Relaxed structures from a DFT study of atomic H adsorbed on Mo(321) precovered with 16.2 Si per nm²

They can include metastable forms and reference structures, such as a clean host or a free molecule. Learned potentials proposed many of the starting structures, and made any amorphous part.

A slab (HMo66Si18), relaxed in rev-vdW-DF2 with the first 30 atoms held:
85
Lattice="9.9571 0 0 -1.9914 11.1768 0 0 0 25" pbc="T T F"
Mo 0 0 6
Mo 7.966 1.863 6
Mo 5.974 3.726 6
Mo 3.983 5.588 6
Mo 1.991 7.451 6
Mo 0 9.314 6
Mo 2.987 0.532 6.841
Mo 0.996 2.395 6.841
Mo 8.961 4.258 6.841
Mo 6.97 6.121 6.841
Mo 4.978 7.983 6.841
Mo 2.987 9.846 6.841
Mo 5.974 1.065 7.683
Mo 3.983 2.927 7.683
Mo 1.991 4.79 7.683
Mo 0 6.653 7.683
Mo 7.966 8.516 7.683
Mo 5.974 10.379 7.683
Mo 8.961 1.597 8.525
Mo 6.97 3.46 8.525
Mo 4.978 5.322 8.525
Mo 2.987 7.185 8.525
Mo 0.996 9.048 8.525
Mo -0.996 10.911 8.525
Mo 3.983 0.266 9.366
Mo 1.991 2.129 9.366
Mo 0 3.992 9.366
Mo 7.966 5.854 9.366
Mo 5.974 7.717 9.366
Mo 3.983 9.58 9.366
Mo 6.976 0.799 10.173
Mo 4.979 2.664 10.168
Mo 2.983 4.525 10.188
Mo 1.001 6.391 10.232
Mo -0.994 8.248 10.212
Mo 6.972 10.112 10.2
Mo 7.999 3.186 11.039
Mo 6.028 5.046 11.047
Mo 4.003 6.917 11.041
Mo 2.027 8.769 11.046
Mo 0.02 10.629 11.045
Mo 0.046 1.313 11.064
Mo 3.001 1.832 11.9
Mo 1.003 3.71 11.887
Mo -0.974 5.569 11.929
Mo 7.006 7.433 11.893
Mo 5 9.3 11.89
Mo 3.022 11.163 11.869
Mo 5.964 2.392 12.628
Mo 3.99 4.245 12.633
Mo 7.963 0.523 12.657
Mo 0.015 7.965 12.732
Mo 2.004 6.078 12.767
Mo 7.951 9.82 12.755
Mo 8.972 2.894 13.533
Mo 4.995 6.606 13.47
Mo 1.083 10.376 13.495
Mo 7.013 4.776 13.629
Mo 3.012 8.485 13.611
Mo 1.04 1.023 13.663
Mo 4.043 1.617 14.44
Mo 2.082 3.447 14.372
Mo 8.004 7.301 14.412
Mo 5.88 8.935 14.449
Mo 4.026 10.972 14.404
Mo 0.017 5.214 14.517
Si 8.912 0.222 14.906
Si 4.939 4.081 14.941
Si 6.74 2.151 14.997
Si 1.033 7.578 14.971
Si -0.745 9.8 15.079
Si 3.654 6.995 15.655
Si 0.295 2.474 15.829
Si 6.027 6.364 15.832
Si 1.829 10.593 15.916
Si 8.218 3.476 16.163
Si 2.131 5.212 16.213
Si 3.811 9.256 16.35
Si 2.368 1.393 16.419
Si 8.276 5.785 16.475
Si 7.582 8.887 16.464
Si 3.627 3.373 16.794
Si 5.785 10.574 16.806
Si 0.463 6.608 17.09
H 7.831 8.386 17.857

A slab (HMo66Si18), relaxed in rev-vdW-DF2 with the first 30 atoms held:
85
Lattice="9.9571 0 0 -1.9914 11.1768 0 0 0 25" pbc="T T F"
Mo 0 0 6
Mo 7.966 1.863 6
Mo 5.974 3.726 6
Mo 3.983 5.588 6
Mo 1.991 7.451 6
Mo 0 9.314 6
Mo 2.987 0.532 6.841
Mo 0.996 2.395 6.841
Mo 8.961 4.258 6.841
Mo 6.97 6.121 6.841
Mo 4.978 7.983 6.841
Mo 2.987 9.846 6.841
Mo 5.974 1.065 7.683
Mo 3.983 2.927 7.683
Mo 1.991 4.79 7.683
Mo 0 6.653 7.683
Mo 7.966 8.516 7.683
Mo 5.974 10.379 7.683
Mo 8.961 1.597 8.525
Mo 6.97 3.46 8.525
Mo 4.978 5.322 8.525
Mo 2.987 7.185 8.525
Mo 0.996 9.048 8.525
Mo -0.996 10.911 8.525
Mo 3.983 0.266 9.366
Mo 1.991 2.129 9.366
Mo 0 3.992 9.366
Mo 7.966 5.854 9.366
Mo 5.974 7.717 9.366
Mo 3.983 9.58 9.366
Mo 6.973 0.799 10.191
Mo 4.976 2.655 10.178
Mo 2.984 4.523 10.192
Mo 1.003 6.392 10.223
Mo -0.991 8.244 10.206
Mo 6.972 10.123 10.208
Mo 7.997 3.175 11.041
Mo 6.022 5.044 11.029
Mo 4.001 6.919 11.033
Mo 0.021 10.636 11.043
Mo 0.046 1.317 11.067
Mo 2.02 8.772 11.052
Mo 3.003 1.825 11.918
Mo 1.004 3.723 11.888
Mo -0.964 5.561 11.918
Mo 7 7.44 11.864
Mo 5.003 9.302 11.878
Mo 3.023 11.163 11.884
Mo 3.988 4.242 12.636
Mo 7.979 0.516 12.71
Mo 5.964 2.398 12.668
Mo 0.016 7.968 12.723
Mo 7.965 9.819 12.729
Mo 2.003 6.088 12.78
Mo 5 6.612 13.434
Mo 8.98 2.927 13.525
Mo 1.066 10.351 13.536
Mo 7.015 4.766 13.593
Mo 3.063 8.482 13.604
Mo 1.004 1.046 13.668
Mo 2.06 3.477 14.354
Mo 7.99 7.23 14.353
Mo 4.011 10.972 14.356
Mo 4.008 1.622 14.467
Mo 5.984 8.962 14.458
Mo -0.009 5.288 14.588
Si 4.964 4.03 14.924
Si 8.933 0.169 15
Si 6.867 2.053 15.01
Si 1.09 7.638 14.963
Si -0.808 9.755 15.023
Si 6.049 6.226 15.745
Si 3.763 7.062 15.684
Si 0.204 2.658 15.838
Si 1.989 10.549 15.863
Si 8.12 3.727 16.057
Si 2.226 5.272 16.137
Si 2.199 1.462 16.297
Si 4.148 9.288 16.325
Si 7.828 8.608 16.562
Si 8.3 6.087 16.688
Si 3.599 3.359 16.763
Si 6.2 10.3 16.997
Si 0.626 6.664 17.102
H 1.416 10.155 17.195

A slab (HMo66Si18), relaxed in rev-vdW-DF2 with the first 30 atoms held:
85
Lattice="9.9571 0 0 -1.9914 11.1768 0 0 0 25" pbc="T T F"
Mo 0 0 6
Mo 7.966 1.863 6
Mo 5.974 3.726 6
Mo 3.983 5.588 6
Mo 1.991 7.451 6
Mo 0 9.314 6
Mo 2.987 0.532 6.841
Mo 0.996 2.395 6.841
Mo 8.961 4.258 6.841
Mo 6.97 6.121 6.841
Mo 4.978 7.983 6.841
Mo 2.987 9.846 6.841
Mo 5.974 1.065 7.683
Mo 3.983 2.927 7.683
Mo 1.991 4.79 7.683
Mo 0 6.653 7.683
Mo 7.966 8.516 7.683
Mo 5.974 10.379 7.683
Mo 8.961 1.597 8.525
Mo 6.97 3.46 8.525
Mo 4.978 5.322 8.525
Mo 2.987 7.185 8.525
Mo 0.996 9.048 8.525
Mo -0.996 10.911 8.525
Mo 3.983 0.266 9.366
Mo 1.991 2.129 9.366
Mo 0 3.992 9.366
Mo 7.966 5.854 9.366
Mo 5.974 7.717 9.366
Mo 3.983 9.58 9.366
Mo 6.974 0.798 10.188
Mo 4.974 2.654 10.177
Mo 2.981 4.52 10.188
Mo 1.002 6.392 10.225
Mo -0.989 8.246 10.21
Mo 6.976 10.118 10.201
Mo 7.993 3.185 11.03
Mo 6.023 5.041 11.027
Mo 4 6.914 11.032
Mo 0.047 1.321 11.061
Mo 2.024 8.773 11.051
Mo 0.022 10.641 11.069
Mo 3.003 1.822 11.929
Mo 1.004 3.714 11.894
Mo -0.965 5.563 11.919
Mo 6.997 7.432 11.861
Mo 5.005 9.298 11.869
Mo 3.028 11.168 11.88
Mo 3.991 4.239 12.639
Mo 8.012 0.528 12.68
Mo 5.976 2.391 12.669
Mo 0.015 7.968 12.733
Mo 7.952 9.815 12.732
Mo 1.997 6.095 12.773
Mo 4.999 6.606 13.433
Mo 9.001 2.928 13.525
Mo 1.083 10.341 13.533
Mo 7.019 4.763 13.598
Mo 3.058 8.486 13.598
Mo 1.014 1.028 13.807
Mo 2.085 3.522 14.332
Mo 4.072 10.965 14.319
Mo 7.989 7.235 14.353
Mo 4.025 1.594 14.48
Mo 5.974 8.94 14.452
Mo -0.002 5.296 14.59
Si 4.958 4.031 14.926
Si 8.872 0.159 15.002
Si 6.878 2.051 15.007
Si 1.09 7.668 14.981
Si -0.823 9.742 15.026
Si 6.046 6.238 15.745
Si 3.75 7.049 15.669
Si 0.206 2.764 15.833
Si 2.068 10.517 15.881
Si 8.087 3.765 16.04
Si 2.171 1.35 16.144
Si 2.235 5.252 16.17
Si 4.047 9.286 16.355
Si 7.791 8.615 16.57
Si 8.303 6.111 16.693
Si 3.621 3.308 16.754
Si 6.125 10.29 16.986
Si 0.635 6.664 17.105
H 1.848 0.74 17.478
